Relaxed structures: amorphous B52Al48 oxynitride with 30% N

A learned potential made each cell by melting and quenching, and DFT then relaxed it at 0 K.

A cell of the glass, with its volume free (Al21B22N17O39), relaxed in r2SCAN+rVV10:
99
Lattice="10.2116 0 0 0 10.2116 0 0 0 10.2116" pbc="T T T"
N 2.614 2.686 0.1
O 7.836 3.934 0.073
O 1.999 5.979 0.384
B 9.113 4.008 0.525
B 2.343 1.332 0.609
O 6.344 1.193 0.691
O 5.123 9.083 0.82
Al 8.201 7.442 0.929
Al 5.078 7.348 0.999
B 2.711 3.542 1.245
N 1.945 8.746 1.206
O 3.84 4.249 1.361
O 8.077 9.178 1.409
O 6.639 6.801 1.494
N 9.448 3.291 1.741
Al 6.408 9.952 1.653
Al 2.208 7.047 1.776
N 2.53 0.898 2.033
O 8.931 0.984 2.199
O 1.678 3.685 2.229
O 3.954 6.768 2.16
B 2.355 9.705 2.156
B 8.498 2.261 2.317
B 8.882 9.835 2.385
O 8.911 6.676 2.483
B 0.403 3.379 2.578
O 6.132 4.698 2.732
Al 4.394 5.15 2.709
Al 7.306 6.068 3.052
B 6.202 3.377 3.232
N 7.437 2.593 3.257
O 9.529 9.179 3.329
N 1.463 6.933 3.413
O 2.73 9.265 3.474
N 6.245 9.847 3.476
Al 9.949 7.541 3.801
N 5.099 2.778 3.896
Al 2.876 0.863 3.998
O 0.058 3.171 3.98
O 6.806 7.4 4.203
B 2.189 8.078 4.197
N 3.648 4.796 4.272
B 6.24 8.726 4.34
Al 5.899 1.191 4.449
B 3.863 3.429 4.401
Al 8.493 3.532 4.495
O 7.733 5.118 4.656
Al 2.263 5.821 4.722
O 3.256 7.42 4.931
O 1.216 0.655 4.974
N 2.825 2.574 5.038
O 1.091 8.51 5.079
Al 0.991 2.41 5.416
O 9.31 6.859 5.437
N 4.253 0.73 5.513
O 5.699 8.767 5.619
Al 7.329 6.546 5.785
B 1.26 9.699 5.756
O 8.528 2.617 5.916
N 0.973 5.227 5.875
O 6.74 1.063 6.138
B 3.546 1.807 6.087
B 10.054 5.986 6.187
Al 4.313 7.686 6.314
O 5.364 6.215 6.507
B 7.713 1.916 6.737
Al 5.375 0 6.82
N 1.635 9.665 7.113
N 0.79 2.456 7.228
O 7.603 7.394 7.253
Al 0.763 4.208 7.412
O 2.696 7.267 7.356
O 3.431 2.007 7.505
B 5.386 5.215 7.463
O 9.579 5.465 7.58
O 4.501 8.878 7.621
O 6.565 4.611 7.671
B 1.996 8.436 7.776
Al 1.682 1.098 8.054
O 7.75 2.073 8.073
O 4.213 4.853 8.195
O 1.811 4.963 8.647
B 7.732 7.568 8.569
O 5.546 0.423 8.737
Al 3.092 6.288 8.844
Al 3.786 3.144 8.894
Al 7.043 3.434 8.863
B 9.368 5.792 8.971
O 1.707 8.242 9.112
Al 5.224 8.873 9.213
O 5.459 2.71 9.329
O 6.888 8.331 9.318
N 8.721 6.917 9.437
O 4.424 7.157 9.6
B 5.817 1.377 9.689
N 1.935 0.414 9.769
N 10.012 4.831 9.942
B 1.175 5.167 9.878
B 1.814 9.245 10.096

A cell of the glass, with its volume free (Al20B22N16O39), relaxed in r2SCAN+rVV10:
97
Lattice="10.1716 0 0 0 10.1716 0 0 0 10.1716" pbc="T T T"
Al 9.821 7.358 0.003
O 7.991 7.502 0.02
N 9.473 5.493 0.243
B 7.417 8.729 0.306
Al 3.876 9.473 0.344
B 7.12 2.578 0.442
Al 7.55 5.679 0.402
N 0.902 3.169 0.47
O 2.864 5.003 0.525
O 4.353 0.984 0.658
N 5.731 5.561 0.661
Al 4.083 6.308 0.939
B 1.206 9.01 0.928
N 7.193 1.447 1.124
O 2.369 9.415 1.332
O 8.04 9.39 1.343
B 8.309 0.577 1.384
O 0.473 7.956 1.56
Al 5.596 0.569 1.732
O 9.538 1.043 1.676
Al 1.75 4.157 1.73
B 9.582 5.38 1.672
O 5.078 8.934 1.745
O 8.305 5.656 2.23
O 0.496 5.176 2.407
O 3.603 6.654 2.652
B 0.106 0.982 2.85
O 0.765 2.093 3.205
O 2.648 3.975 3.225
Al 4.537 8.142 3.203
Al 0.302 8.098 3.377
N 5.51 0.855 3.515
B 8.239 6.127 3.601
N 0.013 9.915 3.64
B 4.136 0.623 3.948
Al 3.405 5.384 3.969
N 9.12 7.088 4.058
O 3.649 9.453 4.079
O 3.319 1.601 4.264
Al 2.011 2.653 4.257
O 7.278 5.476 4.349
O 7.643 1.818 4.397
B 5.943 5.871 4.378
N 5.602 7.296 4.406
B 6.272 1.451 4.526
O 4.992 4.915 4.462
O 1.617 7.944 4.694
B 9.634 10.15 4.879
O 2.263 5.64 5.337
O 9.67 1.258 5.517
B 8.387 1.884 5.534
B 1.694 6.904 5.738
Al 2.789 9.086 5.694
O 5.744 1.508 5.786
Al 9.032 7.44 5.833
O 8.955 9.288 5.767
O 1.531 3.106 5.948
Al 5.782 7.944 6.036
O 2.627 0.471 6.496
N 0.377 6.563 6.535
O 4.543 9.057 6.466
Al 1.145 4.708 6.737
O 7.433 7.411 6.703
N 7.974 2.032 6.895
B 6.465 1.783 7.013
N 2.401 7.627 7.003
Al 9.033 0.361 7.22
Al 2.124 1.986 7.237
Al 4.301 0.449 7.447
O 6.021 3.204 7.473
O 3.838 2.293 7.615
B 6.736 6.558 7.614
O 5.398 6.955 7.596
B 1.14 7.232 7.634
O 0.357 9.698 7.643
O 9.599 4.071 7.862
N 6.034 0.758 7.985
B 4.758 3.225 8.04
Al 7.794 3.759 7.975
O 7.331 5.533 8.203
Al 3.845 7.905 8.197
N 2.004 4.515 8.388
O 3.632 9.6 8.743
O 8.23 10.1 8.698
N 1.318 1.326 8.84
B 0.79 10.149 8.822
B 6.858 10.152 8.767
O 0.787 7.146 8.914
N 4.481 4.137 9.101
Al 0.368 4.455 9.316
B 3.078 4.548 9.311
O 6.373 9.224 9.73
B 1.186 2.154 9.888
N 7.037 3.694 9.869
O 3.758 7.543 9.943
B 5.619 4.484 9.953
O 0.488 9.387 9.969

A cell of the glass, with its volume free (Al20B23N17O39), relaxed in r2SCAN+rVV10:
99
Lattice="10.644 0 0 0 10.644 0 0 0 10.644" pbc="T T T"
N 6.624 7.57 0.339
B 1.087 2.811 0.414
N 3.03 8.824 0.35
O 5.371 9.746 0.351
O 3.398 5.303 0.564
Al 3.583 7.168 0.67
Al 5.465 0.965 0.793
N 0.009 2.022 0.762
Al 1.978 10.221 0.833
B 6.227 8.735 0.997
O 3.368 0.915 1.144
N 4.799 2.809 1.125
Al 6.974 5.941 1.067
B 3.419 2.308 1.194
N 2.283 3.202 1.167
B 2.368 4.657 1.245
O 8.491 5.293 1.623
O 1.419 5.402 1.827
N 7.598 3.029 1.939
O 0.687 9.894 1.869
B 8.615 3.995 1.975
B 10.205 2.111 2.125
N 6.644 0.773 2.201
B 7.768 1.639 2.231
O 5.727 5.29 2.173
O 4.272 7.157 2.263
O 6.605 8.973 2.293
O 9.099 1.163 2.478
Al 5.929 3.477 2.514
O 9.879 3.553 2.48
B 4.689 6.011 2.831
B 6.83 10.18 2.923
Al 0.349 4.843 3.078
Al 10.43 10.536 3.125
O 0.541 1.601 3.207
N 4.015 5.478 3.977
O 1.297 3.632 4.135
B 1.117 2.258 4.242
O 10.337 5.88 4.19
O 7.326 10.19 4.168
N 5.874 3.77 4.333
B 4.559 4.278 4.635
O 10.318 9.784 4.609
O 6.45 6.148 4.697
B 6.809 4.781 4.834
O 8.324 7.524 5.03
Al 3.468 6.796 5.119
B 6.959 7.362 5.095
O 3.026 8.484 5.109
O 1.486 1.564 5.352
N 8.025 4.537 5.527
Al 9.294 5.989 5.54
O 3.776 3.651 5.56
Al 2.175 4.244 5.562
Al 9.416 8.852 5.686
O 2.052 5.966 5.816
N 6.118 8.299 5.787
Al 6.803 10.031 5.796
B 8.297 3.23 6.039
O 7.416 2.119 6.104
B 2.792 8.936 6.327
N 5.532 0.619 6.377
N 9.571 2.795 6.545
B 6.162 1.914 6.601
O 10.197 7.543 6.554
O 8.496 10.149 6.583
B 1.2 1.908 6.686
B 4.214 0.556 6.818
B 10.537 3.781 6.848
O 4.395 6.806 6.771
O 3.183 10.212 6.774
O 10.318 5.147 6.889
B 5.685 7.444 6.852
N 1.321 3.378 6.988
Al 0.883 6.567 7.037
Al 9.426 0.98 7.191
O 2.204 8.169 7.381
O 5.645 2.838 7.478
N 0.714 0.956 7.632
O 3.608 1.595 7.584
O 6.468 7.149 7.902
B 4.38 2.76 7.989
Al 3.25 6.915 8.169
Al 2.338 0.194 8.425
O 1.864 5.831 8.431
Al 2.07 4.037 8.603
N 3.826 3.676 8.897
N 8.939 1.151 8.996
O 3.888 10.273 9.206
B 7.733 1.246 9.532
Al 6.01 6.762 9.495
Al 0.049 1.384 9.598
O 4.253 6.992 9.561
O 1.03 3.098 9.666
O 1.379 0.212 9.919
O 6.558 1.33 10.005
O 6.196 5.125 10.228
B 4.051 9.535 10.321
Al 4.697 4.173 10.427

A cell of the glass, with its volume free (Al21B22N17O39), relaxed in r2SCAN+rVV10:
99
Lattice="10.189 0 0 0 10.189 0 0 0 10.189" pbc="T T T"
O 5.012 1.492 0.326
B 2.329 2.586 0.448
O 0.194 4.872 0.461
B 0.732 6.132 0.468
O 8.611 2.653 0.828
N 7.585 5.376 0.793
Al 3.518 4.855 0.978
N 7.202 8.212 1.014
O 4.567 6.329 1.111
O 0.08 7.176 1.136
Al 10.073 1.6 1.282
Al 3.768 7.938 1.328
Al 9.089 4.241 1.527
O 2.78 2.118 1.611
O 4.979 3.91 1.681
Al 5.963 5.381 1.718
Al 8.539 6.956 1.67
Al 4.526 2.189 1.814
B 6.419 8.859 2.066
O 5.037 8.959 2.086
O 2.382 4.832 2.226
O 0.38 0.315 2.351
O 2.467 7.739 2.416
O 10.177 3.074 2.622
O 8.898 5.55 2.813
Al 0.811 8.027 2.842
O 9.104 8.148 3.002
N 7.007 9.316 3.271
O 4.862 1.339 3.37
O 6.225 6.009 3.387
B 0.942 0.456 3.593
B 0.702 2.951 3.814
Al 2.051 5.4 3.754
B 8.279 8.959 3.762
O 0.629 6.481 3.87
B 9.545 5.874 4.02
Al 5.46 9.887 4.048
O 7.094 3.421 4.226
N 1.282 9.348 4.194
N 1.157 1.675 4.303
Al 5.028 6.634 4.548
O 8.044 1.291 4.689
B 4.65 1.801 4.731
Al 7.209 5.088 4.732
N 1.208 4.026 4.794
O 3.374 6.028 4.787
O 4.854 8.374 4.886
O 3.886 2.872 5.01
O 8.689 9.282 5.045
B 7.672 2.545 5.061
N 8.93 5.493 5.209
B 1.933 9.421 5.329
Al 2.235 2.592 5.489
B 8.417 0.309 5.606
N 5.172 0.817 5.624
O 5.862 5.614 5.807
Al 0.201 4.914 6.123
O 7.972 2.939 6.379
Al 3.12 6.075 6.526
N 2.558 9.507 6.516
O 1.353 6.363 6.649
Al 4.382 8.886 6.561
N 8.555 0.614 6.997
B 5.277 0.853 7.107
O 7.201 7.41 7.096
O 9.567 7.467 7.064
O 4.3 7.194 7.2
B 8.428 1.998 7.281
O 2.293 2.278 7.262
Al 5.899 6.347 7.425
B 0.678 7.353 7.381
O 3.24 4.71 7.552
B 8.34 7.741 7.66
B 1.652 9.496 7.675
O 5.374 9.771 7.651
N 0.407 4.14 7.842
N 5.154 1.963 8.049
O 0.814 0.329 8.072
Al 3.719 3.054 8.114
Al 0.812 2.202 8.311
N 1.404 8.206 8.288
B 9.285 3.957 8.441
N 9.033 2.496 8.543
Al 9.287 10.049 8.554
O 8.396 4.929 8.704
Al 1.853 4.803 8.838
O 6.142 5.528 8.934
N 8.428 8.474 8.909
B 5.721 1.611 9.382
B 2.211 7.708 9.4
O 7.069 1.391 9.47
B 7.333 5.259 9.554
B 8.331 1.835 9.833
N 2.955 3.608 9.792
N 1.902 6.332 9.824
O 3.145 8.486 9.965
B 7.659 8.477 10
O 9.183 0.623 10.139
O 1.102 2.102 10.141

A cell of the glass, with its volume free (Al21B22N17O39), relaxed in r2SCAN+rVV10:
99
Lattice="10.2501 0 0 0 10.2501 0 0 0 10.2501" pbc="T T T"
Al 2.055 2.466 0.019
O 5.725 4.571 0.041
O 3.527 8.569 0.067
Al 9.095 2.621 0.505
Al 3.937 4.9 0.476
O 2.059 5.41 0.523
O 1.74 0.807 0.587
O 3.588 3.077 0.603
Al 2.028 9.193 0.602
Al 7.466 10.036 0.626
O 0.514 3.118 0.664
Al 9.523 7.789 0.867
O 8.334 1.193 1.264
O 0.995 7.824 1.374
Al 1.591 6.245 2.009
B 1.713 0.853 2.137
O 6.624 9.636 2.099
O 8.826 3.094 2.271
O 3.992 4.825 2.297
O 2.536 9.902 2.332
B 8.11 1.898 2.446
Al 3.74 3.026 2.369
O 8.809 7.698 2.441
O 2.137 2.268 2.6
Al 0.474 3.111 2.572
O 0.372 0.831 2.697
O 0.611 4.978 2.777
O 2.762 6.994 3.102
O 4.788 1.93 3.177
B 6.689 10.234 3.32
N 7.181 1.416 3.417
B 6.048 2.344 3.413
O 6.305 3.693 3.458
Al 4.22 6.058 3.547
Al 2.569 8.68 3.606
O 5.371 7.385 3.664
B 9.034 7.86 3.733
Al 0.005 10.149 4.157
O 0.049 3.184 4.328
Al 9.846 4.963 4.282
B 5.213 8.548 4.303
O 8.84 9.085 4.415
O 1.191 8.989 4.489
N 6.158 9.629 4.538
B 6.797 4.222 4.629
N 8.006 4.923 4.59
N 9.435 6.795 4.644
O 3.886 8.851 4.817
O 4.049 5.095 4.936
B 8.123 6.141 5.279
B 0.328 2.41 5.417
O 10.112 1.049 5.472
O 0.648 5.491 5.813
B 0.09 6.807 5.847
N 5.994 3.967 5.856
B 4.618 4.458 5.98
B 6.349 9.941 5.981
Al 8.609 8.438 6.232
N 7.616 6.852 6.353
N 1.047 2.739 6.547
Al 3.553 9.41 6.5
N 0.016 7.829 6.794
N 7.43 9.657 6.832
N 5.118 0.126 6.88
B 6.803 3.366 6.88
O 8.127 3.781 7.034
O 2.001 10.053 7.025
Al 0.749 1.023 7.118
O 5.301 6.649 7.067
Al 1.282 4.441 7.176
N 3.756 4.425 7.194
B 6.605 6.546 7.322
B 5.09 1.514 7.368
O 3.123 7.91 7.359
O 3.864 1.99 7.685
N 6.316 2.282 7.688
Al 1.445 8.378 7.707
Al 3.683 6.258 7.835
B 3.369 3.259 7.888
B 8.82 3.632 8.206
O 1.787 5.918 8.206
Al 6.342 9.695 8.279
O 9.973 0.517 8.447
O 10.04 4.309 8.373
O 2.249 3.314 8.729
B 7.125 1.97 8.835
N 7.017 6.126 8.763
N 8.238 2.801 9.216
O 0.966 8.946 9.332
B 9.936 9.69 9.295
B 8.243 6.172 9.367
O 6.761 0.752 9.47
Al 0.727 5.401 9.547
O 5.742 8.603 9.468
B 5.826 5.687 9.575
N 4.524 6.435 9.612
B 4.584 7.914 9.824
N 9.374 6.244 10.068
N 8.902 9.189 10.125

A cell of the glass, with its volume free (Al20B22N16O39), relaxed in r2SCAN+rVV10:
97
Lattice="10.1547 0 0 0 10.1547 0 0 0 10.1547" pbc="T T T"
Al 4.344 2.89 0.018
N 5.909 8.947 0.306
N 7.184 1.047 0.361
N 2.768 2.017 0.377
Al 9.5 3.906 0.377
B 7.12 9.678 0.393
O 4.707 4.61 0.504
O 6.848 6.647 0.572
Al 9.22 1.014 0.715
B 5.723 7.559 0.703
Al 2.345 0.254 0.769
B 1.873 2.907 0.76
N 8.395 9.136 0.753
B 3.761 5.738 0.862
N 4.483 7.053 1.07
Al 8.457 7.229 1.211
N 1.123 3.87 1.252
O 5.179 2.088 1.419
B 6.31 1.279 1.487
O 8.996 5.348 1.452
O 0.686 0.419 1.583
O 1.788 7.754 1.731
O 8.937 2.526 1.822
O 3.549 9.859 1.948
O 2.968 5.33 2.033
B 1.701 4.841 2.12
Al 3.511 8.06 2.232
B 9.613 5.8 2.589
O 6.244 0.558 2.671
Al 4.312 1.096 2.724
B 0.249 0.185 2.881
N 9.175 7.151 2.953
B 8.667 2.067 3.076
N 0.758 5.422 3.097
O 9.249 0.774 3.32
Al 0.876 7.53 3.25
O 2.825 1.762 3.511
O 0.8 9.42 3.73
O 7.681 2.449 3.912
O 6.586 8.091 3.901
N 4.094 7.907 4.014
Al 6.601 1.164 4.374
O 4.835 1.446 4.497
Al 8.129 7.487 4.487
B 5.414 8.177 4.565
B 3.444 1.649 4.7
Al 0.969 4.563 4.694
O 1.819 7.237 4.703
O 0.165 2.979 4.753
B 3.123 7.39 4.914
O 2.604 4.262 5.191
O 7.887 5.92 5.278
Al 0.158 9.543 5.451
O 9.169 8.318 5.578
N 7.048 0.38 5.945
O 2.896 1.52 5.938
B 10.089 2.363 5.916
O 0.03 5.414 5.972
N 5.435 8.575 6.026
B 8.78 5.491 6.127
N 9.599 0.98 6.151
O 3.582 6.978 6.244
B 3.097 4.387 6.426
O 1.738 9.556 6.438
B 8.172 0.935 6.61
B 2.163 0.736 6.731
B 6.046 9.756 6.672
O 4.372 4.125 6.786
B 4.602 7.763 6.793
O 0.193 2.981 7.16
O 2.26 4.943 7.447
O 8.593 4.954 7.423
Al 0.418 4.684 7.633
B 5.275 3.996 7.835
O 8.117 1.518 7.885
O 5.608 10.068 7.926
O 1.725 1.078 7.962
N 6.183 5.133 8.083
Al 3.004 6.48 8.085
Al 10.046 1.411 8.2
O 4.445 7.651 8.178
B 7.536 4.689 8.289
Al 1.524 9.277 8.329
O 1.576 7.492 8.36
N 5.301 2.801 8.66
Al 6.993 2.24 9.061
Al 4.687 9.18 9.124
N 10.074 9.796 9.091
O 0.275 5.107 9.314
O 2.948 9.517 9.481
N 7.779 3.976 9.568
O 9.903 2.246 9.758
O 2.845 5.928 9.834
Al 1.148 6.591 9.894
B 9.443 8.86 9.918
Al 6.289 5.076 9.993
O 9.801 7.503 10.151
